Relaxed structures from a DFT study of one HF molecule in porous organosilicate glass (SiCOH) with two methyl groups to three Si (modelled as Si27C18O45H54)

They can include metastable forms, forms that only their symmetry keeps from distorting, and reference structures, such as a clean host or a free molecule. Many lattices were held, and may come from another functional. Learned potentials proposed many of the starting structures, and made any amorphous part.

A cell of the film with one added HF (18 C, 1 F, 55 H, 45 O and 27 Si atoms), relaxed in r2SCAN+rVV10:
146
Lattice="13.2797 -0.2623 0.3669 -0.2554 13.3476 0.0317 0.3638 0.0324 12.6453" pbc="T T T"
O 6.053 4.784 0.216
Si 6.693 3.313 0.32
O 10.193 1.632 0.393
O 5.113 8.961 0.439
O 8.282 3.437 0.568
O 4.157 6.546 0.637
Si 3.747 8.108 0.624
O 6.755 10.99 0.573
O 3.227 0.273 0.748
Si 12.029 4.693 1.002
Si 12.075 12.357 1.042
O 11.621 8.388 1.079
Si 7.479 12.334 1.065
Si 9.578 2.806 1.307
H 3.13 3.285 1.424
H 1.478 2.674 1.475
O 10.686 3.943 1.531
O 6.012 2.556 1.576
O 6.634 -0.003 1.656
H 12.574 1.322 1.749
H 0.682 5.99 1.727
O 12.002 10.913 1.767
C 2.433 2.677 2.01
O 3.022 8.488 2.005
O 0.534 9.304 1.961
C 12.358 0.369 2.242
Si 3.089 0.978 2.192
Si 12.242 9.38 2.189
O 8.569 11.967 2.202
C 13.031 5.26 2.436
Si 6.039 1.237 2.504
H 11.38 0.459 2.725
O 9.164 2.187 2.734
H 0.015 4.687 2.726
Si 1.889 9.282 2.849
H 13.109 0.19 3.013
O 4.53 0.918 2.952
H 2.29 3.161 2.981
H 12.475 5.997 3.025
O 2.39 10.824 3.07
O 2.112 0.096 3.18
O 11.516 9.098 3.606
O 6.905 1.478 3.845
Si 8.593 11.904 3.835
Si 8.518 1.584 4.093
H 6.888 10.161 4.123
H 6.159 11.769 4.104
Si 1.984 12.033 4.072
O 9.079 0.078 4.344
H 1.522 1.186 4.29
H 1.332 7.39 4.298
O 9.859 11.025 4.293
C 1.621 8.434 4.459
C 7.016 11.193 4.469
O 0.488 11.781 4.627
H 8.893 8.072 4.822
Si 10.689 9.742 4.848
H 11.537 -0.082 4.946
F 1.298 1.787 5.001
H 0.823 8.92 5.03
H 4.228 12.256 5.023
H 2.532 8.438 5.067
H 8.494 3.665 5.369
C 3.212 12.228 5.423
C 8.887 2.656 5.528
C 9.585 8.466 5.573
H 6.982 11.195 5.563
H 9.967 2.731 5.685
C 11.901 -0.195 5.968
H 10.172 7.627 5.96
O 11.718 10.283 5.99
H 3.04 13.162 5.964
H 3.137 11.4 6.135
H 12.493 0.688 6.22
Si 12.639 11.617 6.166
H 8.436 2.254 6.44
H 8.998 8.875 6.401
H 10.774 13.118 6.661
O 0.12 11.81 7.24
H 1.897 1.236 7.311
H 10.323 1.945 7.924
H 11.821 2.881 7.886
H 3.036 3.924 8.065
H 2.965 0.106 8.178
C 2.01 0.639 8.222
H 6.184 0.53 8.473
C 11.056 2.464 8.548
H 4.489 4.805 8.544
Si 0.341 12.834 8.488
H 7.031 2.081 8.599
H 0.389 4.703 8.665
C 3.47 4.549 8.852
H 2.893 5.476 8.902
H 1.143 9.085 8.885
O 12.491 0.054 8.999
H 10.541 3.29 9.049
C 6.766 1.169 9.144
H 2.06 1.314 9.083
H 2.345 7.795 9.079
H 2.842 9.493 9.125
H 7.696 0.652 9.404
C 2.052 8.793 9.421
Si 11.76 1.278 9.761
O 0.583 11.923 9.813
H 12.292 4.933 10.035
H 0.614 5.848 10.005
H 6.333 5.912 10
C 13.358 4.685 10.053
H 11.451 7.562 10.087
H 5.298 9.921 10.097
H 5.082 7.152 10.212
H 6.358 11.339 10.233
O 4.432 2.342 10.325
H 7.026 9.713 10.429
Si 3.476 3.647 10.462
O 10.528 0.652 10.63
C 6.154 10.341 10.635
Si 5.828 1.586 10.666
C 5.863 6.584 10.726
O 12.839 1.969 10.768
H 11.519 9.192 10.78
O 1.981 3.155 10.863
Si 0.4 3.55 10.85
C 11.275 8.145 10.996
H 6.627 7.289 11.068
O 2.783 12.509 11.133
H 10.209 8.094 11.236
Si 1.784 8.841 11.243
Si 1.291 11.879 11.258
O 5.439 0.231 11.479
O 6.768 2.529 11.601
O 4.054 4.572 11.668
O 0.6 7.822 11.686
O 1.361 10.335 11.724
O 3.155 8.413 11.992
Si 10.342 0.305 12.193
Si 5.196 5.623 12.153
Si 3.955 12.799 12.213
Si 12.283 7.524 12.402
Si 5.817 10.443 12.443
O 0.485 12.709 12.377
O 8.586 13.083 12.462
O 13.245 3.681 12.732
O 11.914 5.975 12.721
O 11.155 12.541 12.693
O 4.531 11.394 12.758

A cell of the film (18 C, 54 H, 45 O and 27 Si atoms), relaxed in r2SCAN+rVV10:
144
Lattice="13.2797 -0.2623 0.3669 -0.2554 13.3476 0.0317 0.3638 0.0324 12.6453" pbc="T T T"
Si 6.668 3.29 0.292
O 10.148 1.572 0.417
O 3.394 0.48 0.521
O 8.26 3.401 0.533
O 4.203 6.515 0.613
O 5.03 9 0.647
Si 3.719 8.052 0.714
O 6.717 10.99 0.71
Si 12.002 4.667 0.976
Si 12.092 12.34 1.023
Si 7.443 12.372 1.084
O 11.673 8.34 1.158
Si 9.543 2.777 1.297
H 1.355 2.505 1.397
O 10.663 3.908 1.496
O 6.593 0.094 1.554
O 5.971 2.645 1.602
H 12.53 1.314 1.715
H 0.646 5.973 1.71
O 12.021 10.895 1.742
H 2.897 3.275 1.775
Si 3.056 0.864 2.062
C 2.203 2.487 2.088
O 2.931 8.238 2.099
O 0.56 9.349 2.053
C 12.373 0.355 2.218
Si 12.267 9.386 2.235
O 8.524 12.109 2.255
C 13.008 5.215 2.414
Si 5.977 1.28 2.468
H 11.408 0.407 2.735
O 9.116 2.211 2.743
H 0.015 4.63 2.677
O 1.944 13.032 2.803
O 4.467 0.935 2.892
H 13.164 0.204 2.956
H 12.441 5.926 3.026
Si 1.864 9.083 2.983
H 1.84 2.734 3.091
O 2.549 10.51 3.362
O 11.502 9.15 3.641
O 6.845 1.457 3.82
Si 8.579 11.996 3.883
Si 2.059 11.925 3.994
Si 8.448 1.634 4.103
H 1.024 7.153 4.25
H 6.906 10.22 4.17
H 6.152 11.814 4.17
O 9.869 11.12 4.28
O 9.059 0.16 4.429
C 1.427 8.139 4.501
C 7.021 11.25 4.524
O 0.553 11.721 4.568
H 11.681 0.005 4.869
H 8.864 8.184 4.871
Si 10.678 9.836 4.861
H 4.241 12.467 4.988
H 2.307 7.995 5.136
H 0.671 8.68 5.08
H 8.308 3.756 5.301
C 3.206 12.45 5.333
C 8.737 2.771 5.508
C 9.556 8.591 5.614
H 6.992 11.243 5.618
H 3.219 0.108 5.657
H 9.808 2.897 5.69
C 12.105 -0.083 5.87
H 12.785 0.763 6.031
H 10.134 7.758 6.026
O 11.71 10.392 5.991
Si 12.727 11.659 6.106
H 3.13 11.762 6.181
H 8.279 2.383 6.423
H 8.97 9.027 6.429
H 11.286 0.004 6.589
O 0.186 11.85 7.192
H 1.85 1.321 7.384
H 10.257 1.889 7.918
H 11.745 2.842 7.857
H 3.029 3.862 8.038
H 2.954 0.156 8.143
C 1.995 0.671 8.254
H 6.233 0.814 8.273
C 10.996 2.416 8.53
H 4.479 4.754 8.506
Si 0.343 12.834 8.478
H 7.048 2.352 8.607
H 0.368 4.698 8.63
C 3.46 4.503 8.815
H 2.881 5.43 8.845
H 1.206 8.981 8.909
O 12.475 0.029 8.977
C 6.795 1.373 9.027
H 10.479 3.237 9.036
H 2.062 1.299 9.148
H 7.731 0.843 9.23
H 2.411 7.705 9.164
H 2.898 9.406 9.175
C 2.106 8.71 9.472
Si 11.732 1.246 9.744
O 0.572 11.899 9.787
H 6.262 5.943 9.906
C 13.339 4.678 10.018
H 12.273 4.926 10.002
H 0.596 5.84 9.971
H 11.474 7.646 10.137
H 4.989 7.152 10.159
H 5.366 9.752 10.239
O 4.418 2.324 10.325
H 6.39 11.198 10.334
Si 3.457 3.625 10.441
O 10.517 0.62 10.633
Si 5.836 1.572 10.581
H 7.084 9.602 10.646
O 12.817 1.961 10.726
C 5.793 6.595 10.65
O 1.957 3.139 10.829
Si 0.378 3.54 10.813
C 6.192 10.22 10.784
H 11.595 9.253 10.874
H 6.549 7.312 10.982
C 11.316 8.21 11.061
O 2.782 12.454 11.082
O 5.476 0.11 11.202
Si 1.286 11.846 11.233
H 10.247 8.187 11.297
Si 1.796 8.805 11.286
O 6.741 2.416 11.635
O 4.016 4.575 11.634
O 0.62 7.779 11.733
O 1.329 10.304 11.707
Si 5.184 5.613 12.086
O 3.155 8.423 12.077
Si 4.002 12.814 12.083
Si 10.327 0.255 12.193
O 0.498 12.698 12.349
Si 12.301 7.516 12.449
O 8.579 13.002 12.436
Si 5.789 10.43 12.569
O 13.218 3.669 12.693
O 6.436 4.798 12.722
O 11.889 5.968 12.718
O 11.164 12.512 12.683
O 4.531 11.45 12.768

A cell of the film with one added HF (18 C, 1 F, 55 H, 45 O and 27 Si atoms), relaxed in r2SCAN+rVV10:
146
Lattice="12.8993 0.5674 -0.1927 0.5635 13.8189 0.6323 -0.2116 0.6282 13.1266" pbc="T T T"
H 8.169 2.691 0.023
O 0.846 2.924 0.449
H 3.813 0.357 0.6
O 10.177 6.683 0.572
C 7.59 2.091 0.733
H 6.584 2.514 0.807
O 1.101 12.325 0.783
Si 8.145 14.151 0.842
O 7.057 10.677 1.059
O 9.619 13.492 1.066
O 1.961 6.131 1.228
O 0.798 0.63 1.714
H 8.07 2.189 1.712
O 10.988 11.33 1.664
O 7.056 13.272 1.675
Si 0.516 2.208 1.851
H 4.322 11.703 1.858
O 12.412 6.675 1.981
O 11.868 3.068 2.067
Si 10.786 6.633 2.08
Si 10.642 12.851 2.136
Si 6.739 11.76 2.22
Si 0.724 12.954 2.24
O 12.008 13.705 2.161
H 0.95 8.853 2.31
Si 1.062 6.438 2.546
O 10.383 5.184 2.732
C 4.982 11.644 2.73
H 10.494 8.967 2.795
O 1.471 2.818 3.015
H 9.019 8.027 3.055
C 10.112 7.992 3.112
C 1.262 8.171 3.108
H 4.793 10.685 3.222
Si 11.199 3.914 3.29
H 2.304 8.391 3.359
H 2.393 11.561 3.381
H 4.724 12.446 3.43
O 7.741 11.444 3.467
H 0.757 10.936 3.598
C 1.356 11.851 3.561
O 9.991 12.842 3.612
H 7.292 2.903 3.733
O 1.538 5.398 3.712
H 0.649 8.373 3.992
H 5.676 2.286 4.118
O 10.192 2.971 4.118
Si 1.142 3.909 4.185
H 10.389 7.841 4.161
O 12.428 4.394 4.258
C 6.66 2.519 4.538
H 1.296 12.332 4.541
Si 8.705 12.285 4.469
H 12.595 1.162 4.602
H 11.875 13.806 4.871
O 7.848 13.559 5.009
H 2.415 0.551 5.057
Si 7.408 1.042 5.341
H 6.527 3.327 5.266
Si 10.406 1.947 5.381
O 1.952 3.552 5.522
H 9.837 10.354 5.465
C 12.251 14.504 5.622
O 8.982 1.253 5.682
H 3.933 1.095 5.794
C 9.313 11.236 5.846
C 2.877 0.884 5.993
H 8.488 10.898 6.479
H 10.009 11.803 6.473
H 12.539 13.944 6.517
Si 2.025 2.373 6.654
O 10.805 2.824 6.685
O 6.661 0.727 6.751
H 12.267 5.514 6.785
O 0.508 1.996 7.093
H 3.398 13.876 7.341
Si 12.088 3.219 7.595
C 12.23 5.043 7.773
O 2.79 3.009 7.936
H 7.995 3.34 7.953
Si 6.605 1.322 8.261
H 11.372 5.457 8.313
O 5.19 2.091 8.45
H 0.236 4.747 8.517
H 11.853 12.432 8.464
H 8.961 2.001 8.571
C 7.983 2.485 8.637
O 11.866 2.484 9.033
Si 3.813 2.612 9.126
H 10.231 12.389 9.188
C 11.259 12.734 9.333
H 11.253 13.829 9.37
H 4.471 4.922 9.58
H 7.859 2.867 9.657
O 7.214 13.861 9.9
O 3.157 1.381 9.983
C 4.122 4.081 10.189
H 9.5 5.841 10.241
Si 12.108 2.669 10.619
H 3.212 4.396 10.709
O 12.233 10.424 10.735
H 4.892 3.875 10.941
Si 11.977 12.036 10.867
O -0.005 3.517 11.031
H 8.428 7.054 10.957
H 3.604 7.372 11.116
H 9.832 3.373 11.2
C 9.127 6.246 11.187
H 7.313 9.089 11.172
O 0.204 0.941 11.355
H 10.026 1.621 11.373
O 0.505 12.174 11.412
Si 6.935 13.497 11.441
C 10.516 2.588 11.537
O 11.266 8.09 11.506
H 8.568 5.457 11.7
O 5.347 13.434 11.748
O 7.577 12.058 11.751
Si 12.266 9.298 11.904
Si 4.001 14.315 11.947
O 1.244 5.598 12.029
H 5.786 9.493 11.979
C 6.855 9.329 12.136
O 10.976 12.258 12.15
O 2.824 13.165 12.106
Si 10.508 6.845 12.238
C 3.543 7.284 12.204
Si 0.142 4.463 12.333
O 0.86 8.194 12.321
H 3.479 11.634 12.401
Si 1.21 13.264 12.357
O 7.591 14.659 12.378
O 11.6 5.663 12.492
H 4.221 6.487 12.523
H 10.661 2.703 12.618
H 3.883 8.229 12.637
Si 1.828 6.953 12.742
F 3.795 10.783 12.687
C 3.499 1.567 12.806
H 4.352 2.251 12.752
H 6.985 8.472 12.804
Si 7.61 10.841 12.835
H 2.591 2.173 12.879
O 9.178 10.58 13.19
O 11.739 10.013 13.281
Si 10.643 11.214 13.358

A cell of the film with one added HF (18 C, 1 F, 55 H, 45 O and 27 Si atoms), relaxed in r2SCAN+rVV10:
146
Lattice="12.8993 0.5674 -0.1927 0.5635 13.8189 0.6323 -0.2116 0.6282 13.1266" pbc="T T T"
H 8.1 2.763 0.025
Si 7.603 0.378 0.2
O 0.848 2.939 0.447
H 3.835 0.461 0.614
O 10.191 6.671 0.6
C 7.594 2.127 0.758
O 1.098 12.257 0.785
H 6.578 2.503 0.912
O 7.028 10.698 1.035
O 9.648 13.542 1.037
O 1.99 6.069 1.222
O 0.803 0.601 1.655
H 8.134 2.221 1.706
O 10.959 11.342 1.652
O 7.096 13.291 1.656
Si 0.503 2.166 1.809
H 4.322 11.795 1.824
O 12.443 6.622 1.981
O 11.874 3.042 2.054
Si 10.817 6.607 2.1
Si 10.636 12.87 2.12
Si 6.736 11.794 2.199
Si 0.734 12.916 2.224
O 12.022 13.69 2.17
H 0.993 8.789 2.343
Si 1.096 6.371 2.545
C 4.975 11.731 2.701
O 10.407 5.16 2.754
H 10.568 8.944 2.814
H 2.954 1.912 3.043
O 1.493 2.731 2.998
F 3.766 1.414 3.054
H 9.087 8.024 3.106
C 10.179 7.975 3.143
C 1.307 8.095 3.13
H 4.755 10.793 3.221
Si 11.207 3.873 3.29
H 2.35 8.307 3.383
O 7.733 11.445 3.443
H 2.434 11.614 3.418
H 4.741 12.567 3.37
H 0.822 10.911 3.599
C 1.379 11.852 3.571
O 9.966 12.87 3.588
H 7.316 2.885 3.719
O 1.572 5.31 3.695
H 0.697 8.288 4.018
H 5.692 2.281 4.102
O 10.201 2.925 4.106
Si 1.164 3.834 4.187
O 12.456 4.324 4.25
H 10.474 7.824 4.187
Si 8.695 12.285 4.449
C 6.675 2.513 4.524
H 1.273 12.335 4.545
H 12.604 1.128 4.635
H 11.888 13.775 4.878
O 7.831 13.536 5.02
H 6.553 3.324 5.25
Si 7.399 1.033 5.333
Si 10.403 1.911 5.382
H 9.882 10.36 5.398
O 1.994 3.438 5.491
C 12.253 14.47 5.638
O 8.981 1.218 5.678
C 9.332 11.217 5.799
H 3.917 0.974 5.88
H 2.946 14.161 5.912
C 2.875 0.784 6.152
H 8.515 10.839 6.422
H 10.009 11.788 6.442
H 12.528 13.904 6.534
O 6.653 0.736 6.748
Si 2.034 2.322 6.696
O 10.8 2.809 6.671
H 12.275 5.502 6.804
O 0.5 1.997 7.112
Si 12.068 3.204 7.602
H 3.428 13.863 7.592
C 12.194 5.03 7.788
O 2.78 3.032 7.948
H 8.031 3.342 7.907
Si 6.603 1.359 8.246
H 11.309 5.44 8.286
O 5.208 2.166 8.421
H 11.887 12.382 8.455
H 8.971 2.002 8.562
C 8 2.503 8.609
H 0.173 4.737 8.573
O 11.832 2.461 9.033
Si 3.831 2.65 9.125
H 10.261 12.35 9.169
C 11.289 12.696 9.317
H 11.284 13.791 9.341
H 7.874 2.908 9.619
H 4.459 4.972 9.563
O 7.185 13.912 9.903
O 3.21 1.409 9.982
C 4.12 4.131 10.177
H 9.449 5.905 10.248
Si 12.034 2.654 10.625
H 3.202 4.434 10.69
O 12.252 10.401 10.751
H 4.888 3.939 10.934
Si 12.001 12.019 10.863
O -0.033 3.482 11.033
H 8.414 7.123 11.006
H 9.776 3.474 11.143
H 3.578 7.381 11.096
H 7.306 9.169 11.116
C 9.096 6.294 11.208
H 9.889 1.715 11.324
O 0.052 0.9 11.416
O 0.528 12.149 11.405
Si 6.932 13.555 11.449
C 10.415 2.661 11.498
O 11.286 8.073 11.534
O 7.033 0.907 11.738
H 8.525 5.505 11.708
O 7.614 12.129 11.759
O 5.354 13.449 11.782
Si 12.272 9.291 11.931
H 5.771 9.598 11.877
O 1.2 5.595 12.003
Si 4.006 14.342 11.963
C 6.831 9.409 12.071
O 10.984 12.245 12.135
O 2.794 13.266 12.11
C 3.533 7.227 12.178
Si 0.114 4.446 12.317
Si 10.5 6.84 12.256
H 4.184 6.385 12.43
O 0.87 8.193 12.373
Si 1.204 13.255 12.363
O 11.568 5.632 12.488
H 10.541 2.771 12.581
H 4.421 2.286 12.723
Si 1.818 6.92 12.737
H 3.93 8.121 12.667
H 6.913 8.538 12.728
C 3.546 1.632 12.795
H 2.659 2.273 12.844
Si 7.61 10.892 12.816
O 9.166 10.583 13.178
O 11.727 10.01 13.298
Si 10.635 11.219 13.351

A cell of the film with one added HF (18 C, 1 F, 55 H, 45 O and 27 Si atoms), relaxed in r2SCAN+rVV10:
146
Lattice="12.8993 0.5674 -0.1927 0.5635 13.8189 0.6323 -0.2116 0.6282 13.1266" pbc="T T T"
O 0.77 2.862 0.41
O 10.139 6.689 0.522
H 3.982 0.589 0.635
H 8.436 2.637 0.583
O 1.125 12.314 0.822
O 7.08 10.659 1.076
O 9.641 13.372 1.136
Si 8.214 14.15 1.093
C 7.79 2 1.196
O 1.929 6.052 1.227
H 6.822 2.497 1.3
O 11.063 11.253 1.709
O 0.791 0.613 1.756
Si 0.466 2.185 1.835
O 7.092 13.223 1.813
O 12.367 6.642 1.942
H 4.363 11.776 1.938
O 11.813 3.021 2.047
Si 10.74 6.607 2.032
H 8.248 1.922 2.188
H 0.943 8.828 2.226
Si 10.688 12.757 2.205
O 12.028 13.644 2.233
Si 6.777 11.688 2.294
Si 0.749 12.927 2.28
Si 1.012 6.41 2.522
O 10.326 5.152 2.664
H 10.457 8.933 2.778
C 5.018 11.577 2.794
O 1.416 2.851 2.971
H 8.981 7.993 3.037
C 1.216 8.155 3.045
C 10.074 7.955 3.085
Si 11.133 3.888 3.249
H 4.78 10.58 3.178
H 2.249 8.363 3.34
O 7.784 11.317 3.52
H 2.465 11.625 3.464
H 0.869 10.883 3.597
C 1.403 11.839 3.603
H 4.797 12.308 3.578
O 1.464 5.409 3.729
O 10.016 12.733 3.675
H 7.158 2.851 3.912
H 0.57 8.38 3.899
H 5.646 1.933 4
O 10.121 2.954 4.083
H 10.358 7.788 4.13
Si 1.069 3.907 4.164
O 12.354 4.381 4.222
Si 8.754 12.136 4.542
H 12.56 1.172 4.571
C 6.499 2.295 4.583
H 1.269 12.294 4.588
H 11.853 13.798 4.859
H 2.357 0.541 4.959
O 7.882 13.37 5.144
H 6.114 3.001 5.327
Si 7.384 0.904 5.413
Si 10.363 1.942 5.353
H 9.955 10.201 5.444
O 1.872 3.519 5.493
C 12.221 14.511 5.598
H 3.868 1.048 5.736
O 8.952 1.231 5.667
C 2.807 0.842 5.911
C 9.399 11.044 5.866
H 8.587 10.647 6.482
H 10.075 11.605 6.521
H 12.517 13.967 6.501
Si 1.965 2.323 6.605
O 10.769 2.838 6.641
H 12.305 5.48 6.773
O 0.459 1.937 7.071
H 3.305 13.817 7.237
H 7.921 3.417 7.501
O 7.276 14.439 7.503
Si 12.052 3.188 7.571
C 12.242 5.008 7.758
O 2.747 2.956 7.868
Si 6.637 1.462 8.266
H 11.389 5.443 8.289
O 5.17 2.135 8.392
H 8.94 2.311 8.417
C 7.94 2.753 8.372
H 0.248 4.685 8.515
H 11.996 12.468 8.518
O 11.797 2.443 8.999
Si 3.798 2.685 9.067
H 10.37 12.399 9.229
H 7.783 3.364 9.266
H 4.359 5.046 9.303
C 11.394 12.753 9.387
H 11.376 13.847 9.438
O 3.191 1.51 10.025
C 4.036 4.254 9.987
O 7.382 14.196 10.104
H 9.482 5.925 10.154
H 3.089 4.565 10.441
Si 12.001 2.629 10.594
O 12.805 4.038 10.808
H 4.793 4.164 10.771
O 12.302 10.408 10.753
H 8.423 7.129 10.897
Si 12.107 12.028 10.911
H 7.403 9.431 10.967
H 9.699 3.36 11.129
C 9.102 6.298 11.11
H 3.619 7.251 11.136
H 9.905 1.609 11.317
O 0.043 0.885 11.373
F 6.917 3.552 11.399
C 10.386 2.583 11.476
O 11.293 8.067 11.481
O 0.655 12.114 11.465
H 6.987 2.608 11.575
H 8.516 5.499 11.575
Si 6.999 13.743 11.588
H 5.844 9.813 11.711
O 5.41 13.62 11.813
Si 12.301 9.259 11.899
C 6.895 9.596 11.922
O 7.699 12.339 11.918
O 7.023 1.079 11.99
O 1.187 5.537 12.011
Si 4.031 14.474 12.01
Si 10.478 6.84 12.191
C 3.545 7.127 12.219
O 11.105 12.255 12.199
O 2.854 13.368 12.201
Si 0.069 4.411 12.302
O 0.894 8.144 12.321
Si 1.255 13.287 12.401
O 11.538 5.633 12.467
H 4.173 6.277 12.505
H 6.947 8.67 12.502
H 10.526 2.705 12.557
H 4.435 2.475 12.706
Si 1.81 6.862 12.74
H 3.948 8.026 12.695
C 3.602 1.774 12.834
Si 7.676 10.985 12.827
H 2.688 2.365 12.95
O 9.223 10.631 13.171
O 11.763 9.954 13.282
Si 10.717 11.195 13.373

A cell of the film with one added HF (18 C, 1 F, 55 H, 45 O and 27 Si atoms), relaxed in r2SCAN+rVV10:
146
Lattice="12.8993 0.5674 -0.1927 0.5635 13.8189 0.6323 -0.2116 0.6282 13.1266" pbc="T T T"
H 8.182 2.719 -0.002
Si 7.605 0.358 0.206
O 0.864 2.907 0.408
H 3.838 0.421 0.6
O 10.142 6.65 0.575
C 7.621 2.12 0.721
H 6.614 2.537 0.814
O 1.071 12.317 0.757
O 7.019 10.712 1.05
O 9.636 13.506 1.077
O 1.902 6.08 1.223
O 0.839 0.614 1.688
H 8.121 2.225 1.69
O 11.017 11.353 1.679
O 7.074 13.309 1.675
Si 0.543 2.19 1.812
H 4.326 11.815 1.889
O 11.891 3.04 2.015
O 12.363 6.666 2.005
Si 10.738 6.587 2.09
Si 10.663 12.874 2.148
Si 6.746 11.803 2.221
Si 0.737 12.95 2.216
O 12.026 13.732 2.177
H 0.941 8.829 2.292
Si 1.019 6.413 2.549
O 10.367 5.117 2.712
H 10.378 8.905 2.813
C 4.993 11.708 2.751
O 1.487 2.813 2.979
H 8.933 7.919 3.074
C 10.026 7.919 3.131
C 1.245 8.148 3.094
Si 11.205 3.855 3.247
H 4.787 10.742 3.221
H 2.401 11.534 3.34
H 2.288 8.355 3.351
O 7.765 11.472 3.45
C 1.37 11.838 3.532
H 4.759 12.496 3.474
H 0.758 10.931 3.58
O 10.017 12.864 3.627
H 7.338 2.859 3.692
O 1.503 5.381 3.718
H 0.631 8.364 3.974
O 10.222 2.864 4.054
Si 1.135 3.877 4.166
O 12.422 4.33 4.235
H 10.305 7.77 4.179
H 5.728 2.436 4.302
H 1.332 12.321 4.512
Si 8.722 12.305 4.468
H 12.662 1.129 4.647
C 6.777 2.572 4.585
O 7.869 13.583 5.005
H 11.962 13.73 4.997
H 2.395 0.504 5.082
H 6.835 3.411 5.287
Si 7.46 1.051 5.356
Si 10.449 1.906 5.358
O 1.947 3.512 5.499
H 9.85 10.37 5.462
O 9.047 1.203 5.708
C 12.331 14.48 5.702
H 3.914 1.036 5.826
C 9.312 11.243 5.843
C 2.853 0.844 6.017
F 9.121 4.914 6.503
H 8.478 10.891 6.457
H 9.991 11.809 6.49
O 10.806 2.918 6.61
H 9.744 4.192 6.553
H 12.629 13.982 6.629
Si 2.021 2.355 6.652
O 6.706 0.728 6.757
H 12.339 5.548 6.774
O 0.495 1.999 7.097
H 3.353 13.849 7.379
Si 12.092 3.257 7.582
C 12.248 5.078 7.758
O 2.781 3.004 7.926
H 7.976 3.381 8.011
Si 6.613 1.338 8.26
H 11.368 5.505 8.251
O 5.194 2.108 8.397
H 0.23 4.768 8.546
H 11.828 12.403 8.465
H 8.961 2.024 8.584
C 7.979 2.501 8.663
O 11.789 2.511 8.994
Si 3.831 2.623 9.104
H 10.216 12.373 9.21
C 11.248 12.715 9.339
H 11.246 13.81 9.369
H 4.502 4.939 9.522
H 7.855 2.845 9.697
O 7.197 13.882 9.906
O 3.201 1.401 9.98
C 4.147 4.109 10.142
H 9.5 5.855 10.217
Si 12.029 2.666 10.591
H 3.236 4.433 10.656
O 12.214 10.407 10.745
O 12.843 4.068 10.814
H 4.913 3.907 10.899
H 8.431 7.062 10.94
Si 11.981 12.024 10.871
H 9.768 3.429 11.168
C 9.122 6.246 11.167
H 3.602 7.378 11.157
H 7.369 9.113 11.194
O 0.079 0.908 11.318
H 9.921 1.67 11.33
O 0.519 12.141 11.397
Si 6.934 13.518 11.448
C 10.432 2.625 11.499
O 11.263 8.073 11.535
H 8.55 5.453 11.66
O 7.595 12.082 11.755
O 5.353 13.439 11.774
Si 12.253 9.29 11.921
H 5.818 9.5 11.944
O 1.202 5.594 11.991
Si 4.004 14.327 11.953
C 6.884 9.355 12.144
O 2.793 13.251 12.101
Si 10.491 6.823 12.245
C 3.523 7.228 12.238
O 10.985 12.258 12.158
Si 0.116 4.443 12.308
O 0.856 8.195 12.334
Si 1.199 13.266 12.331
O 7.61 14.677 12.377
O 11.581 5.639 12.504
H 4.163 6.384 12.512
H 10.585 2.73 12.58
H 4.422 2.263 12.722
Si 1.79 6.924 12.742
H 3.907 8.122 12.736
C 3.545 1.611 12.792
H 7.001 8.501 12.818
Si 7.618 10.877 12.849
H 2.659 2.25 12.852
O 9.175 10.617 13.237
O 11.73 10.01 13.297
Si 10.655 11.231 13.378
